Relaxed structures: Fm-3m TiN(100) on Cmcm CrB(010)

1 cell of TiN(100) on 1 of CrB(010), with [01-1] along [001]; the film is strained by −2.9% and −3.1% in the plane and +1.2% along its normal. The learned potential PET-MAD placed the film on the substrate, for up to three pairs of terminations. DFT then relaxed up to 6 Å on each side of the interface, with the rest of the substrate held and the rest of the film rigid, and the same atoms of each slab alone.

The interface (6 B, 6 Cr, 6 N and 6 Ti atoms), relaxed in r2SCAN+rVV10:
24
Lattice="2.8986 0 0 0 2.9047 0 0 0 35.84" pbc="T T F"
Cr 2.173 2.903 6.657
B 0.725 1.45 7.087
B 2.174 1.452 8.172
Cr 0.726 0.002 8.818
Cr 2.175 1.453 10.422
B 0.725 0 11.044
B 2.174 0 12.061
Cr 0.725 1.452 12.69
Cr 2.174 0 14.315
B 0.725 1.453 14.948
B 2.174 1.453 15.968
Cr 0.725 0 16.561
Ti 2.174 1.453 18.396
N 0.725 0.001 18.536
N 2.174 1.453 20.589
Ti 0.725 0.001 20.678
N 0.725 0.001 22.793
Ti 2.174 1.453 22.767
Ti 0.724 0.001 24.928
N 2.175 1.452 24.897
Ti 2.171 1.452 27.025
N 0.723 2.904 27.048
Ti 0.724 2.904 29.058
N 2.173 1.453 29.276

The slab of Cmcm CrB(010) alone (6 B and 6 Cr atoms), relaxed in r2SCAN+rVV10:
12
Lattice="2.8986 0 0 0 2.9047 0 0 0 23.04" pbc="T T F"
Cr 2.173 2.903 6.622
B 0.725 1.45 7.053
B 2.174 1.452 8.138
Cr 0.726 0.002 8.784
Cr 2.175 1.453 10.388
B 0.725 0 11.01
B 2.174 0 12.027
Cr 0.725 1.452 12.664
Cr 2.174 0 14.265
B 0.725 1.452 14.941
B 2.175 1.452 16.006
Cr 0.725 0 16.43

The strained slab of Fm-3m TiN(100) alone (6 N and 6 Ti atoms), relaxed in r2SCAN+rVV10:
12
Lattice="2.8986 0 0 0 2.9047 0 0 0 24" pbc="T T F"
N 0.724 0.004 6.597
Ti 2.173 1.456 6.8
N 2.173 1.456 8.789
Ti 0.724 0.004 8.865
Ti 2.174 1.456 10.901
N 0.724 0.004 10.976
Ti 0.724 0.004 13.088
N 2.174 1.456 13.056
N 0.723 0.002 15.207
Ti 2.171 1.455 15.184
Ti 0.723 0.002 17.217
N 2.173 1.456 17.435
